Relaxed structures: Cs2MgBr4

Films of Cs2MgBr4 with (100) faces were cut to different thicknesses. Each has the bulk's composition, and bare surfaces. Indices refer to the conventional cell of the ordered crystal (I4/mmm). The in-plane lattice was held at the bulk's, and all atoms relaxed.

Cs2MgBr4 (I4/mmm), relaxed in LDA (our DFT code):
{"group": "I4/mmm", "cell": {"a": 5.239, "c": 17.105}, "sites": [["Br", "4c", 0, 0.5, 0], ["Br", "4e", 0, 0, 0.1536], ["Cs", "4e", 0, 0, 0.3571], ["Mg", "2a", 0, 0, 0]]}

The (100) surface of Cs2MgBr4 (I4/mmm), 5.4 Å film, relaxed in HSE06 (our DFT code):
14
Lattice="17.7869 0 0 0 5.4407 0 0 0 15.6771" pbc="T T F"
Br 0 0 5.746
Cs 2.664 2.72 6.419
Cs 15.123 2.72 6.419
Br 8.893 0 6.912
Br 6.337 2.72 6.913
Br 11.45 2.72 6.913
Mg 8.893 2.72 7.364
Mg 0 0 8.313
Br 2.557 0 8.764
Br 15.23 0 8.764
Br 0 2.72 8.765
Cs 6.23 0 9.258
Cs 11.557 0 9.258
Br 8.893 2.72 9.931

The (100) surface of Cs2MgBr4 (I4/mmm), 5.4 Å film, relaxed in PBEsol (VASP):
14
Lattice="17.4649 0 0 0 5.3518 0 0 0 15.6771" pbc="T T F"
Br 0 0 5.76
Cs 2.594 2.676 6.431
Cs 14.871 2.676 6.431
Br 8.732 0 6.876
Br 6.175 2.676 6.941
Br 11.29 2.676 6.941
Mg 8.732 2.676 7.357
Mg 0 0 8.32
Br 2.557 0 8.736
Br 14.908 0 8.736
Br 0 2.676 8.802
Cs 6.139 0 9.246
Cs 11.326 0 9.246
Br 8.732 2.676 9.917

The (100) surface of Cs2MgBr4 (I4/mmm), 5.4 Å film, relaxed in r2SCAN (our DFT code):
14
Lattice="17.7443 0 0 0 5.4096 0 0 0 15.6771" pbc="T T F"
Br 0 0 5.762
Cs 2.658 2.705 6.404
Cs 15.086 2.705 6.404
Br 8.872 0 6.893
Br 6.303 2.705 6.909
Br 11.441 2.705 6.909
Mg 8.872 2.705 7.345
Mg 0 0 8.332
Br 2.569 0 8.768
Br 15.175 0 8.768
Br 0 2.705 8.784
Cs 6.214 0 9.273
Cs 11.53 0 9.273
Br 8.872 2.705 9.915

The (100) surface of Cs2MgBr4 (I4/mmm), 5.4 Å film, relaxed in LDA (our DFT code):
14
Lattice="17.1071 0 0 0 5.2373 0 0 0 15.6771" pbc="T T F"
Br 0 0 5.882
Cs 2.519 2.619 6.506
Cs 14.588 2.619 6.506
Br 8.554 0 6.775
Br 6.007 2.619 6.905
Br 11.1 2.619 6.905
Mg 8.554 2.619 7.258
Mg 0 0 8.419
Br 2.547 0 8.773
Br 14.56 0 8.773
Br 0 2.619 8.902
Cs 6.034 0 9.171
Cs 11.073 0 9.171
Br 8.554 2.619 9.795

The (100) surface of Cs2MgBr4 (I4/mmm), 8.0 Å film, relaxed in HSE06 (our DFT code):
21
Lattice="17.7869 0 0 0 5.4407 0 0 0 18.3541" pbc="T T F"
Br 8.893 0 6.271
Br 6.296 2.72 6.437
Br 11.491 2.72 6.437
Br 0 0 6.492
Mg 8.893 2.72 6.578
Cs 2.663 2.72 6.65
Cs 15.124 2.72 6.65
Mg 0 0 9.177
Br 2.73 0 9.177
Cs 6.479 0 9.177
Cs 11.308 0 9.177
Br 15.057 0 9.177
Br 0 2.72 9.177
Br 8.893 2.72 9.177
Cs 2.663 2.72 11.704
Cs 15.124 2.72 11.704
Mg 8.893 2.72 11.777
Br 0 0 11.863
Br 6.296 2.72 11.917
Br 11.491 2.72 11.917
Br 8.893 0 12.083

The (100) surface of Cs2MgBr4 (I4/mmm), 8.0 Å film, relaxed in PBEsol (VASP):
21
Lattice="17.4649 0 0 0 5.3518 0 0 0 18.3541" pbc="T T F"
Br 8.732 0 6.283
Br 0 0 6.506
Br 6.135 2.676 6.509
Br 11.33 2.676 6.509
Mg 8.732 2.676 6.595
Cs 2.6 2.676 6.703
Cs 14.865 2.676 6.703
Mg 0 0 9.177
Br 2.703 0 9.177
Cs 6.369 0 9.177
Cs 11.096 0 9.177
Br 14.762 0 9.177
Br 0 2.676 9.177
Br 8.732 2.676 9.177
Cs 2.6 2.676 11.651
Cs 14.865 2.676 11.651
Br 0 0 11.849
Br 6.135 2.676 11.845
Mg 8.732 2.676 11.759
Br 11.33 2.676 11.845
Br 8.732 0 12.071

The (100) surface of Cs2MgBr4 (I4/mmm), 8.0 Å film, relaxed in r2SCAN (our DFT code):
21
Lattice="17.7443 0 0 0 5.4096 0 0 0 18.3541" pbc="T T F"
Br 8.872 0 6.266
Br 0 0 6.487
Br 6.263 2.705 6.465
Br 11.481 2.705 6.465
Cs 2.651 2.705 6.649
Mg 8.872 2.705 6.585
Cs 15.093 2.705 6.649
Mg 0 0 9.177
Br 2.733 0 9.177
Cs 6.452 0 9.177
Cs 11.293 0 9.177
Br 15.012 0 9.177
Br 0 2.705 9.177
Br 8.872 2.705 9.177
Cs 2.651 2.705 11.705
Cs 15.093 2.705 11.705
Mg 8.872 2.705 11.769
Br 0 0 11.867
Br 6.263 2.705 11.889
Br 11.481 2.705 11.889
Br 8.872 0 12.088

The (100) surface of Cs2MgBr4 (I4/mmm), 8.0 Å film, relaxed in LDA (our DFT code):
21
Lattice="17.1071 0 0 0 5.2373 0 0 0 18.3541" pbc="T T F"
Br 8.554 0 6.312
Br 0 0 6.542
Br 5.975 2.619 6.599
Mg 8.554 2.619 6.632
Br 11.132 2.619 6.599
Cs 2.536 2.619 6.753
Cs 14.571 2.619 6.753
Mg 0 0 9.177
Br 2.672 0 9.177
Cs 6.223 0 9.177
Cs 10.884 0 9.177
Br 14.435 0 9.177
Br 0 2.619 9.177
Br 8.554 2.619 9.177
Cs 2.536 2.619 11.601
Cs 14.571 2.619 11.601
Mg 8.554 2.619 11.722
Br 0 0 11.812
Br 5.975 2.619 11.755
Br 11.132 2.619 11.755
Br 8.554 0 12.042

The (100) surface of Cs2MgBr4 (I4/mmm), 10.7 Å film, relaxed in HSE06 (our DFT code):
28
Lattice="17.7869 0 0 0 5.4407 0 0 0 21.0312" pbc="T T F"
Br 0 0 6.112
Br 8.893 0 6.537
Cs 2.668 2.72 6.475
Cs 15.118 2.72 6.475
Br 6.324 2.72 6.635
Br 11.463 2.72 6.635
Mg 8.893 2.72 6.899
Mg 0 0 8.744
Br 2.69 0 8.895
Br 15.097 0 8.895
Br 0 2.72 8.912
Cs 6.398 0 9.196
Cs 11.389 0 9.196
Br 8.893 2.72 9.511
Br 0 0 11.52
Cs 2.496 2.72 11.835
Cs 15.291 2.72 11.835
Br 8.893 0 12.12
Br 6.204 2.72 12.136
Br 11.583 2.72 12.136
Mg 8.893 2.72 12.287
Mg 0 0 14.132
Br 2.569 0 14.396
Br 15.217 0 14.396
Br 0 2.72 14.494
Cs 6.225 0 14.556
Cs 11.562 0 14.556
Br 8.893 2.72 14.919

The (100) surface of Cs2MgBr4 (I4/mmm), 10.7 Å film, relaxed in PBEsol (VASP):
28
Lattice="17.4649 0 0 0 5.3518 0 0 0 21.0312" pbc="T T F"
Br 0 0 6.162
Br 8.732 0 6.553
Cs 2.6 2.676 6.554
Cs 14.865 2.676 6.554
Br 6.161 2.676 6.718
Br 11.304 2.676 6.718
Mg 8.732 2.676 6.927
Mg 0 0 8.779
Br 2.674 0 8.931
Br 14.791 0 8.931
Br 0 2.676 8.966
Cs 6.29 0 9.223
Cs 11.175 0 9.223
Br 8.732 2.676 9.524
Br 0 0 11.507
Cs 2.443 2.676 11.808
Cs 15.022 2.676 11.808
Br 8.732 0 12.065
Br 6.059 2.676 12.1
Br 11.406 2.676 12.1
Mg 8.732 2.676 12.253
Mg 0 0 14.104
Br 2.571 0 14.313
Br 14.894 0 14.313
Cs 6.133 0 14.478
Cs 11.332 0 14.478
Br 0 2.676 14.478
Br 8.732 2.676 14.869

The (100) surface of Cs2MgBr4 (I4/mmm), 10.7 Å film, relaxed in r2SCAN (our DFT code):
28
Lattice="17.7443 0 0 0 5.4096 0 0 0 21.0312" pbc="T T F"
Br 0 0 6.135
Br 8.872 0 6.538
Cs 2.663 2.705 6.482
Cs 15.082 2.705 6.482
Br 6.289 2.705 6.665
Br 11.455 2.705 6.665
Mg 8.872 2.705 6.903
Mg 0 0 8.77
Br 2.7 0 8.921
Br 15.044 0 8.921
Br 0 2.705 8.927
Cs 6.377 0 9.23
Cs 11.367 0 9.23
Br 8.872 2.705 9.509
Br 0 0 11.522
Cs 2.495 2.705 11.801
Cs 15.249 2.705 11.801
Br 8.872 0 12.104
Br 6.172 2.705 12.111
Br 11.572 2.705 12.111
Mg 8.872 2.705 12.261
Mg 0 0 14.129
Br 2.583 0 14.367
Br 15.161 0 14.367
Cs 6.21 0 14.549
Cs 11.535 0 14.549
Br 0 2.705 14.493
Br 8.872 2.705 14.896

The (100) surface of Cs2MgBr4 (I4/mmm), 10.7 Å film, relaxed in LDA (our DFT code):
28
Lattice="17.1071 0 0 0 5.2373 0 0 0 21.0312" pbc="T T F"
Br 0 0 6.245
Br 8.554 0 6.611
Cs 2.544 2.619 6.64
Cs 14.563 2.619 6.64
Br 5.998 2.619 6.831
Br 11.109 2.619 6.831
Mg 8.554 2.619 6.977
Mg 0 0 8.827
Br 2.648 0 8.983
Br 14.459 0 8.983
Br 0 2.619 9.014
Cs 6.151 0 9.279
Cs 10.956 0 9.279
Br 8.554 2.619 9.538
Br 0 0 11.493
Cs 2.403 2.619 11.752
Cs 14.704 2.619 11.752
Br 8.554 0 12.018
Br 5.906 2.619 12.048
Br 11.202 2.619 12.048
Mg 8.554 2.619 12.204
Mg 0 0 14.054
Br 2.555 0 14.2
Br 14.552 0 14.2
Cs 6.01 0 14.391
Cs 11.097 0 14.391
Br 0 2.619 14.42
Br 8.554 2.619 14.787

The (100) surface of Cs2MgBr4 (I4/mmm), 13.4 Å film, relaxed in HSE06 (our DFT code):
35
Lattice="17.7869 0 0 0 5.4407 0 0 0 23.7083" pbc="T T F"
Br 8.893 0 6.252
Br 0 0 6.366
Br 6.303 2.72 6.404
Br 11.484 2.72 6.404
Cs 2.641 2.72 6.626
Mg 8.893 2.72 6.59
Cs 15.146 2.72 6.626
Mg 0 0 9.029
Cs 6.42 0 9.027
Cs 11.367 0 9.027
Br 2.68 0 9.11
Br 15.107 0 9.11
Br 0 2.72 9.137
Br 8.893 2.72 9.194
Br 0 0 11.854
Br 8.893 0 11.854
Cs 2.549 2.72 11.854
Br 6.215 2.72 11.854
Mg 8.893 2.72 11.854
Br 11.572 2.72 11.854
Cs 15.238 2.72 11.854
Br 8.893 2.72 14.514
Br 2.68 0 14.598
Br 15.107 0 14.598
Br 0 2.72 14.572
Mg 0 0 14.679
Cs 6.42 0 14.682
Cs 11.367 0 14.682
Cs 2.641 2.72 17.083
Mg 8.893 2.72 17.119
Cs 15.146 2.72 17.083
Br 0 0 17.342
Br 6.303 2.72 17.304
Br 11.484 2.72 17.304
Br 8.893 0 17.456

The (100) surface of Cs2MgBr4 (I4/mmm), 13.4 Å film, relaxed in PBEsol (VASP):
35
Lattice="17.4649 0 0 0 5.3518 0 0 0 23.7083" pbc="T T F"
Br 8.732 0 6.294
Br 0 0 6.437
Br 6.142 2.676 6.505
Br 11.323 2.676 6.505
Mg 8.732 2.676 6.635
Cs 2.584 2.676 6.735
Cs 14.881 2.676 6.735
Mg 0 0 9.083
Cs 6.314 0 9.072
Cs 11.151 0 9.072
Br 2.666 0 9.169
Br 14.798 0 9.169
Br 0 2.676 9.202
Br 8.732 2.676 9.224
Br 0 0 11.854
Br 8.732 0 11.854
Cs 2.505 2.676 11.854
Br 6.07 2.676 11.854
Mg 8.732 2.676 11.854
Br 11.395 2.676 11.854
Cs 14.96 2.676 11.854
Br 2.666 0 14.539
Br 14.798 0 14.539
Br 0 2.676 14.506
Br 8.732 2.676 14.484
Mg 0 0 14.625
Cs 6.314 0 14.636
Cs 11.151 0 14.636
Cs 2.584 2.676 16.973
Cs 14.881 2.676 16.973
Mg 8.732 2.676 17.073
Br 6.142 2.676 17.203
Br 11.323 2.676 17.203
Br 0 0 17.271
Br 8.732 0 17.414

The (100) surface of Cs2MgBr4 (I4/mmm), 13.4 Å film, relaxed in r2SCAN (our DFT code):
35
Lattice="17.7443 0 0 0 5.4096 0 0 0 23.7083" pbc="T T F"
Br 8.872 0 6.265
Br 0 0 6.39
Br 6.27 2.705 6.44
Br 11.474 2.705 6.44
Cs 2.636 2.705 6.643
Mg 8.872 2.705 6.607
Cs 15.109 2.705 6.643
Mg 0 0 9.054
Br 2.691 0 9.137
Cs 6.395 0 9.054
Cs 11.35 0 9.054
Br 15.053 0 9.137
Br 0 2.705 9.155
Br 8.872 2.705 9.206
Br 0 0 11.854
Br 8.872 0 11.854
Cs 2.546 2.705 11.854
Br 6.182 2.705 11.854
Mg 8.872 2.705 11.854
Br 11.562 2.705 11.854
Cs 15.198 2.705 11.854
Br 8.872 2.705 14.503
Br 2.691 0 14.571
Br 15.053 0 14.571
Br 0 2.705 14.553
Mg 0 0 14.654
Cs 6.395 0 14.654
Cs 11.35 0 14.654
Cs 2.636 2.705 17.065
Mg 8.872 2.705 17.101
Cs 15.109 2.705 17.065
Br 0 0 17.319
Br 6.27 2.705 17.268
Br 11.474 2.705 17.268
Br 8.872 0 17.443

The (100) surface of Cs2MgBr4 (I4/mmm), 13.4 Å film, relaxed in LDA (our DFT code):
35
Lattice="17.1071 0 0 0 5.2373 0 0 0 23.7083" pbc="T T F"
Br 8.554 0 6.386
Br 0 0 6.542
Br 5.981 2.619 6.653
Mg 8.554 2.619 6.725
Br 11.126 2.619 6.653
Cs 2.524 2.619 6.848
Cs 14.583 2.619 6.848
Mg 0 0 9.148
Br 2.642 0 9.241
Cs 6.17 0 9.152
Cs 10.937 0 9.152
Br 14.465 0 9.241
Br 0 2.619 9.271
Br 8.554 2.619 9.276
Br 0 0 11.854
Br 8.554 0 11.854
Cs 2.462 2.619 11.854
Br 5.916 2.619 11.854
Mg 8.554 2.619 11.854
Br 11.191 2.619 11.854
Cs 14.645 2.619 11.854
Br 0 2.619 14.437
Br 8.554 2.619 14.433
Br 2.642 0 14.467
Br 14.465 0 14.467
Mg 0 0 14.56
Cs 6.17 0 14.556
Cs 10.937 0 14.556
Cs 2.524 2.619 16.86
Cs 14.583 2.619 16.86
Mg 8.554 2.619 16.984
Br 5.981 2.619 17.055
Br 11.126 2.619 17.055
Br 0 0 17.166
Br 8.554 0 17.322
